Relaxed surfaces of Mn3AuN (Pm-3m)

Miller indices refer to the conventional cell with roughly a = 3.9 Å. A slab's termination, or an adsorbate's site, needn't be the most stable one. Unless it was free, the lattice is the bulk crystal's, which may come from another functional.

A (100) slab (3 Au, 9 Mn and 3 N atoms, net moment 34.9 μB), relaxed in r2SCAN with the first 5 atoms held:
15
Lattice="4.0167 0 0 0 4.0167 0 0 0 24.3217" pbc="T T F"
Mn 2.008 0 11.157
Mn 0 2.008 11.157
N 2.008 2.008 11.157
Au 0 0 13.165
Mn 2.008 2.008 13.165
Mn 2.008 0 7.15
Mn 0 2.008 7.15
N 2.008 2.008 7.106
Au 0 0 9.129
Mn 2.008 2.008 9.146
Mn 2.008 0 15.17
Mn 0 2.008 15.17
N 2.008 2.008 15.168
Au 0 0 17.063
Mn 2.008 2.008 17.337

A (111) slab (10 Au, 30 Mn and 10 N atoms, net moment 114.5 μB), relaxed in r2SCAN:
50
Lattice="5.6805 0 0 0 9.8389 0 0 0 25.8752" pbc="T T F"
N 0 9.826 7.356
Mn 1.372 0.811 8.281
Mn 4.308 0.811 8.281
Mn 2.84 3.365 8.279
Mn 1.489 5.68 8.302
Mn 4.192 5.68 8.302
Mn 0 8.236 8.279
Au 0 3.31 8.379
Au 2.84 8.164 8.407
N 2.84 1.647 9.403
N 0 6.547 9.418
Mn 2.84 0.026 10.603
Mn 1.436 2.462 10.611
Mn 4.244 2.462 10.611
Mn 0 4.933 10.627
Mn 1.403 7.361 10.614
Mn 4.278 7.361 10.614
Au 0 9.836 10.648
Au 2.84 4.92 10.666
N 0 3.28 11.766
N 2.84 8.198 11.76
Mn 0 1.64 12.938
Au 2.84 1.64 12.938
Mn 1.419 4.097 12.948
Mn 4.261 4.097 12.948
Au 0 6.559 12.938
Mn 2.84 6.559 12.938
Mn 1.419 9.022 12.927
Mn 4.261 9.022 12.927
N 0 -0.001 14.109
N 2.84 4.921 14.115
Au 0 3.283 15.228
Mn 0 8.185 15.249
Au 2.84 8.199 15.209
Mn 1.436 0.818 15.264
Mn 4.244 0.818 15.264
Mn 2.84 3.253 15.273
Mn 1.403 5.757 15.262
Mn 4.278 5.757 15.262
N 2.84 1.633 16.472
N 0 6.571 16.457
Au 2.84 4.955 17.469
Au 0 9.808 17.497
Mn 1.372 2.468 17.595
Mn 4.308 2.468 17.595
Mn 0 4.882 17.596
Mn 1.489 7.439 17.574
Mn 4.192 7.439 17.574
Mn 2.84 9.754 17.597
N 0 3.293 18.519

A (210) slab (12 Au, 36 Mn and 12 N atoms, net moment 141.3 μB), relaxed in r2SCAN:
60
Lattice="8.0334 0 0 0 8.9816 0 0 0 25.0579" pbc="T T F"
Mn 2.016 4.557 7.3
Au 7.977 8.813 7.31
N 2.021 2.688 7.978
Mn 7.984 2.711 7.96
Mn 4.073 2.768 8.015
Mn 6.055 6.834 8.013
Mn 2.035 7.147 8.005
N 6.021 2.615 8.086
Mn 2.011 0.93 8.891
Au 0.07 5.386 8.946
Au 3.968 5.423 8.918
Mn 6.025 0.914 8.971
Mn 6.045 3.681 9.725
N 2.016 8.121 9.825
Mn 4.014 8.069 9.832
N 6.003 8.073 9.816
Mn 1.997 3.54 9.854
Mn 8.026 8.039 9.901
Au 0 1.786 10.728
Au 4.015 1.783 10.705
Mn 2.014 6.3 10.744
Mn 6.008 6.288 10.741
Mn 2.009 0.024 11.621
N 2.008 4.49 11.626
Mn 4.018 4.474 11.618
N 6.024 4.498 11.609
Mn 8.031 4.479 11.636
Mn 6.015 8.97 11.632
Mn 6.025 2.684 12.477
Au 4.01 7.188 12.519
Au 8.027 7.182 12.539
Mn 2.008 2.705 12.581
Mn 0.001 0.915 13.44
N 2.008 0.891 13.449
Mn 4.014 0.91 13.422
N 6.025 0.899 13.432
Mn 1.998 5.4 13.426
Mn 6.025 5.365 13.437
Au 4.017 3.603 14.33
Mn 1.991 8.083 14.317
Mn 6.031 8.071 14.314
Au 8.031 3.606 14.353
Mn 6.014 1.849 15.204
N 6.033 6.25 15.233
N 1.987 6.297 15.242
Mn 4.009 6.331 15.157
Mn 8.031 6.301 15.226
Mn 2.029 1.708 15.333
Au 4.087 0.003 16.112
Mn 2.008 4.475 16.087
Au 7.985 8.947 16.139
Mn 6.028 4.459 16.167
Mn 0.056 2.621 17.043
N 2.004 2.774 16.972
Mn 2.039 7.537 17.045
Mn 3.967 2.678 17.098
N 6.037 2.701 17.08
Mn 6.052 7.224 17.053
Au 3.961 5.557 17.748
Mn 6.033 0.832 17.757

A (310) slab (9 Au, 27 Mn and 9 N atoms, net moment 105.5 μB), relaxed in r2SCAN with the first 17 atoms held:
45
Lattice="4.0167 0 0 0 12.7019 0 0 0 25.7117" pbc="T T F"
Mn 2.008 1.905 10.951
Mn 2.008 8.256 10.951
Mn 0 0 11.586
N 2.008 0 11.586
Au 0 6.351 11.586
Mn 2.008 4.446 12.221
Mn 2.008 10.797 12.221
Au 0 2.54 12.856
Mn 0 8.891 12.856
N 2.008 8.891 12.856
Mn 2.008 0.635 13.491
Mn 2.008 6.986 13.491
Mn 0 5.081 14.126
N 2.008 5.081 14.126
Au 0 11.432 14.126
Mn 2.008 3.175 14.761
Mn 2.008 9.526 14.761
Mn 2.008 0.639 7.286
N 2.008 11.381 7.735
Mn 0 11.376 7.801
Au 0 4.984 7.93
Mn 2.008 3.167 8.323
Mn 2.008 9.518 8.422
Au 0 1.313 8.936
Mn 0 7.61 8.977
N 2.008 7.649 9.033
Mn 2.008 5.751 9.654
Mn 2.008 12.037 9.697
N 2.008 3.828 10.326
Au 0 10.153 10.312
Mn 0 3.77 10.359
Mn 0 1.3 15.378
N 2.008 1.266 15.362
Au 0 7.641 15.412
Mn 2.008 12.082 15.975
Mn 2.008 5.684 16.111
Au 0 3.788 16.549
Mn 0 10.172 16.664
N 2.008 10.171 16.703
Mn 2.008 8.24 17.287
Mn 2.008 1.985 17.393
Au 0 0.034 17.77
N 2.008 6.431 17.907
Mn 0 6.23 17.963
Mn 2.008 11.13 18.591
